Relaxed structures from a DFT study of interstitial C in HfZrO4 (P-1)

They can include metastable forms and reference structures, such as a clean host or a free molecule. Learned potentials proposed many of the starting structures, and made any amorphous part.

A periodic cell (CHf24O96Zr24, charge +2), relaxed in r2SCAN:
145
Lattice="4.2063 -10.4216 -5.2528 -4.2767 -10.3946 5.2606 -6.9153 -0.0147 -10.4522" pbc="T T T"
Zr -3.632 -10.683 -14.167
O -2.525 -9.07 -12.985
O -4.277 -6.068 -12.261
O -4.285 -11.234 -12.212
Zr -0.918 -10.194 -11.991
Hf -3.158 -12.807 -11.563
Hf -3.153 -7.611 -11.549
O -4.951 -13.717 -11.376
O -4.871 -8.651 -11.286
O -6.84 -16.988 -10.565
O -6.733 -11.689 -10.563
O -1.587 -11.69 -10.575
O -6.69 -6.494 -10.567
O -6.673 -1.295 -10.565
O -2.046 -9.136 -10.363
C -4.786 -15.819 -9.945
O -4.126 -16.961 -9.73
O -3.877 -6.961 -9.656
O -3.88 -12.248 -9.59
Hf -5.788 -18.516 -9.354
Hf -5.708 -13.1 -9.443
Hf -5.599 -8.026 -9.385
Hf -0.468 -8.044 -9.374
Hf -5.582 -2.817 -9.37
O -4.495 -14.948 -9.006
Zr -7.903 -15.85 -8.938
Zr -7.887 -10.617 -8.936
Zr -2.702 -10.644 -8.941
Zr -7.825 -5.434 -8.943
Zr -2.701 -5.437 -8.929
Zr -2.388 -15.825 -8.833
O -4.451 -9.571 -8.686
O 0.699 -9.544 -8.67
O -4.422 -4.332 -8.648
O -6.258 -16.979 -7.961
O -1.126 -11.795 -7.959
O -6.287 -11.735 -7.973
O -1.124 -6.579 -7.971
O -6.216 -1.357 -7.952
O -6.21 -6.574 -7.944
O -1.609 -14.283 -7.706
O -6.605 -14.25 -7.738
O -1.618 -9.078 -7.743
O -6.746 -9.046 -7.736
O -6.731 -3.854 -7.702
O -3.421 -16.501 -7.117
O -8.536 -6.157 -7.072
O -8.563 -11.276 -7.003
O -3.422 -11.285 -7.015
O 1.707 -11.301 -7.039
O -3.426 -6.088 -7.014
Zr -5.15 -10.209 -6.754
Zr -0.032 -10.21 -6.751
Zr -5.2 -15.457 -6.676
Zr -5.139 -4.976 -6.745
Hf -7.344 -7.642 -6.382
Hf -2.272 -18.027 -6.281
Hf -7.387 -12.795 -6.307
Hf -2.255 -12.797 -6.297
Hf -2.24 -7.607 -6.327
O -3.983 -13.911 -6.111
O -3.994 -19.081 -6.009
O -9.086 -13.878 -6.01
O -3.978 -8.677 -6.044
O 1.136 -8.687 -6.045
O -3.947 -3.451 -6.043
O -9.074 -8.652 -5.933
O -0.688 -6.488 -5.355
O -5.836 -16.887 -5.327
O -0.707 -16.887 -5.329
O -5.822 -11.692 -5.347
O -0.685 -11.699 -5.332
O -5.868 -6.521 -5.277
O -6.301 -14.347 -5.1
O -1.151 -14.33 -5.104
O -6.31 -9.12 -5.11
O -1.179 -9.142 -5.125
O -6.245 -3.939 -5.082
O -1.15 -3.924 -5.125
O -3.046 -17.332 -4.433
O -3.022 -12.169 -4.437
O 2.132 -12.177 -4.412
O -8.146 -12.127 -4.41
O -2.997 -6.956 -4.421
O 2.092 -6.947 -4.434
O -2.965 -1.73 -4.429
Hf -4.744 -13.223 -4.136
Hf 0.41 -13.245 -4.103
Hf -4.674 -8.074 -4.142
Hf 0.389 -8.028 -4.149
Hf -4.658 -2.776 -4.148
Zr -1.829 -15.819 -3.696
Zr -6.957 -10.62 -3.69
Zr -1.804 -10.65 -3.713
Zr -1.8 -5.427 -3.722
O 1.57 -14.769 -3.44
O -3.581 -14.732 -3.439
O -3.549 -9.571 -3.436
O 1.568 -9.546 -3.447
O -8.647 -9.418 -3.379
O -3.561 -4.348 -3.425
O -0.265 -16.97 -2.725
O -5.377 -11.765 -2.727
O -0.226 -11.767 -2.719
O -5.237 -6.599 -2.674
O -0.216 -6.557 -2.737
O -0.757 -19.464 -2.488
O -0.751 -14.262 -2.488
O -5.881 -14.25 -2.483
O -0.735 -9.056 -2.509
O -5.846 -9.047 -2.481
O -0.704 -3.839 -2.507
O -2.588 -16.49 -1.801
O -7.683 -11.265 -1.78
O -2.544 -11.3 -1.801
O -2.489 -6.06 -1.779
Zr -4.304 -15.385 -1.509
Zr 0.891 -15.425 -1.468
Zr -4.259 -10.188 -1.499
Zr 0.859 -10.169 -1.539
Zr 0.878 -4.974 -1.523
Zr -4.169 -4.968 -1.438
Hf -1.445 -18.001 -1.108
Hf -6.497 -12.779 -1.076
Hf -1.393 -12.822 -1.099
Hf -1.346 -7.599 -1.085
Hf -1.314 -2.378 -1.083
O -3.109 -13.873 -0.793
O -3.073 -8.668 -0.796
O -3.027 -3.453 -0.771
O -4.932 -11.671 -0.094
O -0.327 -19.573 0.127
O -0.306 -14.328 0.134
O -5.395 -9.107 0.143
O -0.261 -9.126 0.106
O -0.223 -3.916 0.11
O -2.131 -12.134 0.813
O -2.104 -6.934 0.794
Hf -3.854 -13.206 1.106
Hf -3.826 -7.985 1.112
Zr -6.047 -10.605 1.56
O -2.668 -14.708 1.822
O -2.652 -9.484 1.847
O -4.461 -11.738 2.528
Zr -3.374 -10.173 3.742

A periodic cell (CHf24O96Zr24, charge +4), relaxed in r2SCAN:
145
Lattice="4.2063 -10.4216 -5.2528 -4.2767 -10.3946 5.2606 -6.9153 -0.0147 -10.4522" pbc="T T T"
Zr -3.683 -10.687 -14.176
O -2.487 -9.105 -13.036
O -4.314 -11.305 -12.243
O -4.31 -6.075 -12.246
Zr -1.035 -10.409 -11.985
Hf -3.137 -7.588 -11.575
Hf -3.214 -12.866 -11.523
O -4.913 -13.886 -11.26
O -4.815 -8.699 -11.276
O -6.793 -16.897 -10.591
O -6.711 -11.715 -10.555
O -1.629 -11.733 -10.565
O -6.685 -6.489 -10.553
O -6.68 -1.274 -10.55
O -1.838 -9.145 -10.42
O -3.842 -6.973 -9.667
O -3.9 -12.211 -9.599
Hf -6.03 -18.396 -9.499
Hf -5.648 -13.248 -9.358
Hf -5.587 -8.022 -9.398
Hf -5.596 -2.831 -9.384
Hf -0.535 -7.936 -9.265
O -3.816 -17.791 -8.884
Zr -7.924 -15.788 -8.911
Zr -7.837 -10.652 -8.94
Zr -2.712 -10.639 -8.932
Zr -7.823 -5.423 -8.909
Zr -2.731 -5.399 -8.935
Zr -2.647 -15.711 -8.817
O 0.641 -9.535 -8.781
O -4.499 -14.906 -8.735
O -4.425 -9.544 -8.676
O -4.457 -4.341 -8.65
C -3.994 -18.785 -8.102
O -6.321 -16.987 -7.968
O -1.128 -11.759 -7.971
O -6.262 -11.77 -7.945
O -6.238 -6.58 -7.937
O -1.152 -6.542 -7.931
O -6.212 -1.362 -7.935
O -6.733 -9.06 -7.752
O -6.747 -14.256 -7.721
O -1.612 -14.233 -7.748
O -1.644 -9.03 -7.735
O -6.747 -3.852 -7.701
O 1.696 -11.253 -7.055
O -8.554 -11.259 -6.986
O -3.399 -11.236 -7.011
O -3.458 -6.069 -7.007
O -3.274 -16.278 -6.853
O -8.546 -6.104 -6.908
O -4.017 -18.803 -6.819
Zr -5.144 -10.204 -6.763
Zr -0.058 -10.2 -6.775
Zr -5.152 -15.4 -6.717
Zr -5.176 -4.985 -6.72
Hf -7.35 -7.678 -6.4
Hf -2.064 -17.885 -6.298
Hf -7.396 -12.806 -6.31
Hf -2.265 -12.78 -6.301
Hf -2.277 -7.58 -6.287
O -4.027 -13.8 -6.087
O 1.09 -8.637 -6.104
O -3.974 -3.432 -6.051
O -9.115 -13.857 -5.998
O -4.026 -8.629 -6.037
O -9.137 -8.587 -5.894
O -5.799 -16.906 -5.331
O -0.633 -16.838 -5.306
O -5.795 -11.714 -5.336
O -0.692 -11.672 -5.342
O -0.696 -6.457 -5.335
O -6.044 -6.509 -5.247
O -6.312 -14.343 -5.103
O -1.184 -14.318 -5.132
O -6.33 -9.172 -5.121
O -1.186 -9.117 -5.117
O -6.256 -3.921 -5.079
O -1.163 -3.891 -5.12
O -3.04 -17.446 -4.486
O 2.146 -6.97 -4.453
O -3.005 -12.162 -4.408
O 2.107 -12.176 -4.429
O -8.145 -12.106 -4.377
O -3.032 -6.92 -4.409
O -2.984 -1.719 -4.431
Hf 0.392 -8.009 -4.15
Hf -4.713 -13.246 -4.147
Hf 0.372 -13.221 -4.14
Hf -4.72 -8.019 -4.138
Hf -4.671 -2.798 -4.128
Zr -1.861 -15.817 -3.722
Zr -6.805 -10.732 -3.736
Zr -1.815 -10.617 -3.707
Zr -1.79 -5.411 -3.703
O -3.607 -14.781 -3.467
O 1.554 -9.544 -3.457
O 1.558 -14.749 -3.433
O -8.649 -9.458 -3.435
O -3.574 -9.54 -3.437
O -3.521 -4.309 -3.422
O -0.289 -16.957 -2.731
O -5.352 -11.775 -2.712
O -0.237 -11.764 -2.721
O -0.208 -6.551 -2.729
O -5.275 -6.532 -2.682
O -0.761 -19.444 -2.527
O -0.773 -14.261 -2.518
O -5.891 -14.236 -2.476
O -5.862 -9.015 -2.512
O -0.729 -9.041 -2.496
O -0.714 -3.818 -2.5
O -2.621 -16.472 -1.833
O -2.534 -11.258 -1.777
O -7.67 -11.179 -1.758
O -2.489 -6.047 -1.765
Zr 0.825 -15.385 -1.548
Zr -4.323 -15.347 -1.486
Zr -4.239 -10.164 -1.495
Zr 0.847 -10.188 -1.517
Zr 0.855 -4.971 -1.512
Zr -4.18 -4.927 -1.492
Hf -1.5 -17.984 -1.158
Hf -1.381 -12.793 -1.083
Hf -1.34 -7.584 -1.074
Hf -1.335 -2.357 -1.092
Hf -6.516 -12.782 -1.044
O -3.113 -13.849 -0.801
O -3.077 -8.636 -0.781
O -3.055 -3.412 -0.793
O -4.947 -11.639 -0.089
O -0.437 -19.564 0.06
O -0.303 -14.336 0.108
O -5.407 -9.066 0.108
O -0.242 -9.128 0.105
O -0.251 -3.916 0.123
O -2.133 -12.129 0.821
O -2.076 -6.942 0.856
Hf -3.864 -13.178 1.107
Hf -3.797 -7.995 1.136
Zr -6.08 -10.574 1.538
O -2.706 -14.707 1.819
O -2.625 -9.492 1.851
O -4.472 -11.714 2.532
Zr -3.384 -10.186 3.707

A periodic cell (CHf24O96Zr24), relaxed in r2SCAN:
145
Lattice="4.2063 -10.4216 -5.2528 -4.2767 -10.3946 5.2606 -6.9153 -0.0147 -10.4522" pbc="T T T"
Zr -3.602 -10.669 -14.203
O -2.49 -9.052 -12.98
O -4.31 -11.311 -12.276
O -4.325 -6.109 -12.26
Zr -0.946 -10.244 -11.979
Hf -3.157 -12.829 -11.558
Hf -3.155 -7.615 -11.543
O -4.867 -13.913 -11.261
O -4.856 -8.709 -11.262
O -6.733 -16.912 -10.566
O -6.717 -11.719 -10.572
O -1.585 -11.708 -10.593
O -6.701 -6.53 -10.559
O -6.773 -1.393 -10.555
O -2.051 -9.168 -10.36
O -3.944 -17.342 -9.654
O -3.907 -12.173 -9.663
O -3.884 -6.989 -9.649
Hf -5.633 -13.234 -9.358
Hf -5.61 -8.054 -9.365
Hf -0.48 -8.05 -9.401
Hf -5.576 -2.859 -9.364
Hf -5.747 -18.311 -9.333
Zr -7.908 -15.814 -8.918
Zr -2.73 -15.84 -8.928
Zr -7.856 -10.664 -8.921
Zr -2.712 -10.658 -8.941
Zr -7.828 -5.466 -8.927
Zr -2.691 -5.459 -8.948
O -4.437 -9.559 -8.662
O 0.685 -9.565 -8.697
O -4.46 -4.43 -8.674
O -4.459 -14.742 -8.646
O -6.252 -11.766 -7.958
O -1.123 -11.794 -7.977
O -1.101 -6.592 -7.981
O -6.201 -1.353 -7.971
O -6.305 -16.938 -7.934
O -6.224 -6.574 -7.94
O -6.77 -14.262 -7.706
O -1.627 -14.28 -7.73
O -6.734 -9.058 -7.697
O -1.609 -9.077 -7.745
O -6.727 -3.859 -7.712
O -8.619 -11.453 -7.11
O 1.682 -11.322 -7.052
O -3.448 -16.502 -7.018
O -3.42 -11.301 -7.026
O -8.567 -6.168 -7.008
O -3.392 -6.089 -7.014
Zr -0.034 -10.211 -6.766
Zr -5.172 -15.391 -6.723
Zr -5.146 -10.197 -6.735
Zr -5.115 -4.979 -6.744
Hf -2.278 -18.031 -6.325
Hf -7.404 -12.833 -6.272
Hf -2.26 -12.819 -6.317
Hf -7.257 -7.552 -6.292
Hf -2.224 -7.612 -6.326
O -4.025 -19.088 -6.082
O 1.164 -8.691 -6.059
O -3.951 -3.451 -6.055
O -9.133 -13.91 -5.994
O -3.978 -13.882 -6.031
O -3.925 -8.681 -6.038
O -8.885 -8.804 -5.847
O -5.815 -11.7 -5.355
O -0.692 -11.712 -5.353
O -0.655 -6.493 -5.354
O -5.849 -16.918 -5.334
O -0.712 -16.924 -5.346
O -5.78 -6.461 -5.317
O -6.279 -14.376 -5.098
O -1.186 -14.362 -5.114
O -6.184 -9.078 -5.096
O -1.143 -9.146 -5.12
O -6.266 -3.924 -5.097
O -1.146 -3.93 -5.131
C -8.742 -10.01 -5.024
O -3.037 -17.384 -4.427
O -3.012 -12.162 -4.422
O 2.077 -12.162 -4.433
O 2.143 -6.956 -4.445
O -2.969 -6.949 -4.428
O -2.984 -1.744 -4.444
O -8.042 -12.376 -4.285
Hf 0.421 -8.035 -4.152
Hf 0.385 -13.252 -4.143
Hf -4.735 -13.235 -4.123
Hf -4.672 -8.024 -4.112
Hf -4.687 -2.828 -4.132
Zr -6.958 -10.627 -3.771
Zr -1.84 -15.864 -3.712
Zr -1.814 -10.65 -3.715
Zr -1.791 -5.435 -3.716
O -8.738 -9.504 -3.539
O -3.565 -14.754 -3.429
O 1.576 -14.757 -3.427
O -3.526 -9.532 -3.414
O 1.594 -9.543 -3.446
O -3.531 -4.341 -3.43
O -0.246 -16.992 -2.728
O -5.339 -11.791 -2.715
O -0.236 -11.784 -2.735
O -5.353 -6.569 -2.711
O -0.217 -6.579 -2.735
O -0.776 -19.486 -2.493
O -5.882 -14.272 -2.482
O -0.737 -14.279 -2.497
O -5.848 -9.062 -2.485
O -0.714 -9.07 -2.499
O -0.721 -3.875 -2.502
O -2.563 -16.501 -1.796
O -2.544 -11.301 -1.809
O -7.682 -11.24 -1.799
O -2.531 -6.108 -1.799
Zr -4.291 -15.393 -1.508
Zr 0.849 -15.4 -1.53
Zr -4.277 -10.203 -1.512
Zr 0.861 -10.205 -1.526
Zr -4.263 -5.011 -1.502
Zr 0.856 -5.002 -1.511
Hf -1.401 -18.027 -1.107
Hf -6.51 -12.771 -1.096
Hf -1.38 -12.801 -1.092
Hf -1.362 -7.615 -1.08
Hf -1.375 -2.427 -1.089
O -3.09 -13.891 -0.794
O -3.06 -8.712 -0.761
O -3.078 -3.499 -0.781
O -4.939 -11.688 -0.097
O -0.301 -19.5 0.115
O -0.284 -14.34 0.12
O -5.396 -9.136 0.137
O -0.259 -9.146 0.12
O -0.269 -3.976 0.115
O -2.155 -12.121 0.768
O -2.118 -6.942 0.805
Hf -3.859 -13.215 1.096
Hf -3.82 -8.052 1.134
Zr -6.058 -10.627 1.552
O -2.693 -14.718 1.823
O -2.611 -9.481 1.91
O -4.494 -11.784 2.527
Zr -3.372 -10.297 3.805

A periodic cell (CHf24O96Zr24, charge +1, atomic moments summing to 0.7 μB), relaxed in r2SCAN:
145
Lattice="4.2063 -10.4216 -5.2528 -4.2767 -10.3946 5.2606 -6.9153 -0.0147 -10.4522" pbc="T T T"
Zr -3.627 -10.666 -14.188
O -2.405 -9.067 -12.98
O -4.305 -6.105 -12.262
O -4.314 -11.288 -12.25
Zr -0.932 -10.27 -11.957
Hf -3.13 -7.619 -11.559
Hf -3.168 -12.82 -11.542
O -4.89 -13.868 -11.274
O -4.837 -8.694 -11.261
O -6.71 -11.71 -10.565
O -1.577 -11.706 -10.579
O -6.693 -6.511 -10.559
O -6.779 -1.377 -10.565
O -6.745 -16.902 -10.546
O -2.044 -9.16 -10.353
O -3.891 -6.948 -9.658
O -3.897 -12.171 -9.647
Hf -5.705 -18.348 -9.414
Hf -5.618 -13.24 -9.373
Hf -5.606 -8.033 -9.362
Hf -0.481 -8.045 -9.395
Hf -5.719 -2.897 -9.344
Zr -2.718 -15.852 -8.934
Zr -7.892 -15.839 -8.926
Zr -7.84 -10.663 -8.942
Zr -2.714 -10.647 -8.929
Zr -7.851 -5.468 -8.908
Zr -2.7 -5.44 -8.941
O -4.467 -14.779 -8.675
O 0.685 -9.553 -8.695
O -4.442 -9.545 -8.645
O -4.397 -4.263 -8.629
O -6.291 -16.956 -7.957
O -1.138 -11.789 -7.965
O -1.115 -6.584 -7.982
O -6.227 -11.784 -7.944
O -6.236 -6.578 -7.942
O -6.241 -1.384 -7.939
O -6.761 -14.265 -7.719
O -1.633 -14.284 -7.732
O -6.757 -9.076 -7.689
O -1.616 -9.068 -7.739
O -6.747 -3.869 -7.715
O -8.582 -11.451 -7.117
O 1.673 -11.309 -7.051
O -3.433 -16.485 -7.004
O -3.438 -11.296 -7.011
O -3.419 -6.085 -7.029
O -8.502 -6.015 -6.951
Zr -0.038 -10.201 -6.764
Zr -5.165 -15.415 -6.739
Zr -5.157 -10.187 -6.737
Zr -5.141 -4.983 -6.727
Hf -2.274 -18.012 -6.299
Hf -7.369 -12.858 -6.35
Hf -2.262 -12.815 -6.318
Hf -7.381 -7.595 -6.295
Hf -2.234 -7.599 -6.33
O -4.012 -19.101 -6.105
O -9.19 -8.469 -6.11
O -4.001 -13.877 -6.035
O -3.95 -8.668 -6.036
O 1.16 -8.69 -6.05
O -3.94 -3.476 -6.011
O -9.091 -13.9 -5.925
O -0.667 -6.49 -5.35
O -5.843 -16.899 -5.336
O -0.703 -16.913 -5.327
O -5.888 -11.711 -5.295
O -0.705 -11.7 -5.35
O -5.806 -6.469 -5.313
O -1.196 -14.354 -5.115
O -6.32 -14.329 -5.087
O -6.235 -9.106 -5.084
O -1.159 -9.136 -5.12
O -6.27 -3.921 -5.097
O -1.131 -3.93 -5.11
C -8.847 -10.606 -4.744
O -3.038 -17.379 -4.429
O -3.019 -12.159 -4.418
O 2.078 -12.16 -4.427
O -8.374 -11.896 -4.395
O 2.131 -6.953 -4.442
O -2.978 -6.935 -4.428
O -2.979 -1.74 -4.423
O -8.095 -7.032 -4.324
Hf 0.412 -8.026 -4.15
Hf -4.707 -13.266 -4.122
Hf 0.378 -13.241 -4.144
Hf -4.674 -7.989 -4.135
Hf -4.687 -2.83 -4.116
Zr -1.823 -15.865 -3.704
Zr -1.818 -10.637 -3.715
Zr -1.785 -5.423 -3.696
Zr -6.718 -10.588 -3.634
O -8.748 -9.756 -3.617
O -3.564 -14.771 -3.429
O 1.55 -14.76 -3.439
O -3.558 -9.539 -3.417
O 1.587 -9.53 -3.434
O -3.525 -4.338 -3.41
O -0.238 -16.983 -2.712
O -5.293 -11.791 -2.694
O -0.238 -11.772 -2.733
O -5.346 -6.577 -2.699
O -0.205 -6.563 -2.727
O -0.756 -19.482 -2.479
O -5.863 -14.259 -2.469
O -0.749 -14.272 -2.501
O -5.836 -9.064 -2.462
O -0.725 -9.053 -2.499
O -0.703 -3.865 -2.489
O -2.557 -16.514 -1.795
O -7.64 -11.28 -1.81
O -2.526 -11.284 -1.791
O -2.52 -6.095 -1.779
Zr -4.276 -15.399 -1.495
Zr 0.842 -15.388 -1.524
Zr -4.218 -10.186 -1.459
Zr 0.862 -10.188 -1.519
Zr -4.255 -4.998 -1.489
Zr 0.885 -4.991 -1.511
Hf -1.391 -18.038 -1.091
Hf -1.37 -12.807 -1.087
Hf -1.342 -7.596 -1.073
Hf -1.377 -2.395 -1.105
Hf -6.498 -12.803 -1.038
O -3.089 -13.886 -0.795
O -3.05 -8.68 -0.761
O -3.084 -3.477 -0.785
O -4.929 -11.681 -0.081
O -0.314 -19.543 0.147
O -0.281 -14.338 0.118
O -5.383 -9.125 0.15
O -0.245 -9.133 0.117
O -0.279 -3.968 0.123
O -2.134 -12.138 0.773
O -2.096 -6.968 0.849
Hf -3.844 -13.203 1.116
Hf -3.812 -8.05 1.158
Zr -6.041 -10.616 1.57
O -2.666 -14.7 1.847
O -2.632 -9.553 1.84
O -4.485 -11.77 2.534
Zr -3.274 -10.223 3.823

A periodic cell (CHf24O96Zr24, charge +3, atomic moments summing to 0.8 μB), relaxed in r2SCAN:
145
Lattice="4.2063 -10.4216 -5.2528 -4.2767 -10.3946 5.2606 -6.9153 -0.0147 -10.4522" pbc="T T T"
Zr -3.67 -10.678 -14.183
O -2.519 -9.101 -13.018
O -4.319 -11.305 -12.247
O -4.329 -6.082 -12.243
Zr -1.018 -10.378 -12.004
Hf -3.143 -7.589 -11.573
Hf -3.208 -12.857 -11.529
O -4.916 -13.878 -11.263
O -4.827 -8.697 -11.272
O -6.79 -16.89 -10.576
O -6.717 -11.712 -10.556
O -1.622 -11.726 -10.576
O -6.685 -1.283 -10.554
O -6.694 -6.494 -10.55
O -1.855 -9.147 -10.414
O -3.852 -6.977 -9.66
O -3.902 -12.203 -9.607
Hf -5.97 -18.397 -9.451
Hf -5.65 -13.243 -9.358
Hf -5.596 -8.026 -9.388
Hf -5.596 -2.83 -9.382
Hf -0.539 -7.943 -9.28
Zr -7.924 -15.793 -8.912
Zr -7.848 -10.65 -8.935
Zr -2.71 -10.641 -8.938
Zr -7.826 -5.43 -8.903
Zr -2.732 -5.405 -8.936
Zr -2.673 -15.75 -8.84
O 0.635 -9.544 -8.783
O -4.505 -14.883 -8.732
O -4.429 -9.547 -8.675
O -4.46 -4.351 -8.656
C -4.195 -18.726 -8.148
O -6.346 -16.954 -7.954
O -1.131 -11.769 -7.975
O -6.265 -11.765 -7.945
O -6.246 -6.584 -7.936
O -1.149 -6.552 -7.935
O -6.212 -1.357 -7.939
O -1.624 -14.251 -7.751
O -6.758 -14.247 -7.719
O -6.742 -9.058 -7.739
O -1.643 -9.037 -7.734
O -6.747 -3.849 -7.704
O 1.69 -11.261 -7.055
O -8.56 -11.261 -6.983
O -3.401 -11.247 -7.015
O -3.453 -6.073 -7.008
O -3.3 -16.294 -6.883
O -8.535 -6.09 -6.892
O -4.032 -18.812 -6.826
Zr -5.146 -10.207 -6.76
Zr -0.056 -10.202 -6.775
Zr -5.166 -15.4 -6.724
Zr -5.179 -4.993 -6.72
Hf -7.358 -7.683 -6.364
Hf -2.113 -17.924 -6.338
Hf -7.401 -12.803 -6.303
Hf -2.267 -12.792 -6.307
Hf -2.277 -7.586 -6.289
O -4.029 -13.808 -6.083
O 1.102 -8.647 -6.098
O -3.975 -3.443 -6.05
O -9.122 -13.859 -5.999
O -4.011 -8.641 -6.037
O -9.147 -8.589 -5.938
O -5.815 -16.902 -5.325
O -0.662 -16.859 -5.317
O -5.801 -11.713 -5.333
O -0.694 -11.681 -5.348
O -5.994 -6.501 -5.27
O -0.696 -6.464 -5.337
O -6.316 -14.345 -5.102
O -1.188 -14.329 -5.13
O -6.305 -9.177 -5.126
O -1.18 -9.124 -5.119
O -6.267 -3.926 -5.084
O -1.161 -3.901 -5.119
O -3.053 -17.453 -4.497
O 2.132 -6.962 -4.451
O -3.006 -12.169 -4.41
O 2.104 -12.175 -4.431
O -8.139 -12.128 -4.371
O -3.027 -6.93 -4.408
O -2.984 -1.737 -4.425
Hf 0.392 -8.014 -4.151
Hf -4.72 -13.246 -4.145
Hf 0.374 -13.231 -4.14
Hf -4.722 -8.028 -4.136
Hf -4.682 -2.81 -4.132
O -7.953 -7.366 -3.753
Zr -1.865 -15.837 -3.728
Zr -6.824 -10.709 -3.723
Zr -1.814 -10.627 -3.71
Zr -1.797 -5.417 -3.702
O -3.607 -14.786 -3.467
O -8.643 -9.527 -3.487
O 1.552 -9.547 -3.458
O 1.557 -14.756 -3.428
O -3.558 -9.544 -3.442
O -3.53 -4.32 -3.422
O -0.285 -16.965 -2.729
O -5.355 -11.784 -2.707
O -0.234 -11.773 -2.723
O -0.217 -6.556 -2.727
O -5.285 -6.545 -2.685
O -0.772 -19.451 -2.525
O -0.774 -14.269 -2.516
O -5.89 -14.247 -2.475
O -5.828 -9.039 -2.509
O -0.73 -9.047 -2.494
O -0.723 -3.826 -2.497
O -2.616 -16.489 -1.834
O -2.534 -11.27 -1.782
O -2.499 -6.056 -1.765
O -7.667 -11.194 -1.744
Zr -4.316 -15.358 -1.488
Zr 0.825 -15.39 -1.534
Zr -4.244 -10.173 -1.499
Zr 0.849 -10.19 -1.517
Zr 0.849 -4.974 -1.51
Zr -4.201 -4.944 -1.491
Hf -1.475 -17.992 -1.138
Hf -1.38 -12.799 -1.085
Hf -1.347 -7.588 -1.071
Hf -1.342 -2.365 -1.09
Hf -6.517 -12.788 -1.046
O -3.112 -13.858 -0.8
O -3.078 -8.646 -0.782
O -3.061 -3.428 -0.792
O -4.948 -11.65 -0.088
O -0.423 -19.565 0.07
O -0.305 -14.331 0.112
O -5.416 -9.08 0.105
O -0.25 -9.13 0.112
O -0.256 -3.922 0.126
O -2.135 -12.135 0.82
O -2.088 -6.945 0.858
Hf -3.867 -13.184 1.11
Hf -3.814 -8.001 1.126
Zr -6.083 -10.586 1.534
O -2.712 -14.708 1.824
O -2.645 -9.507 1.838
O -4.48 -11.724 2.531
Zr -3.389 -10.176 3.718
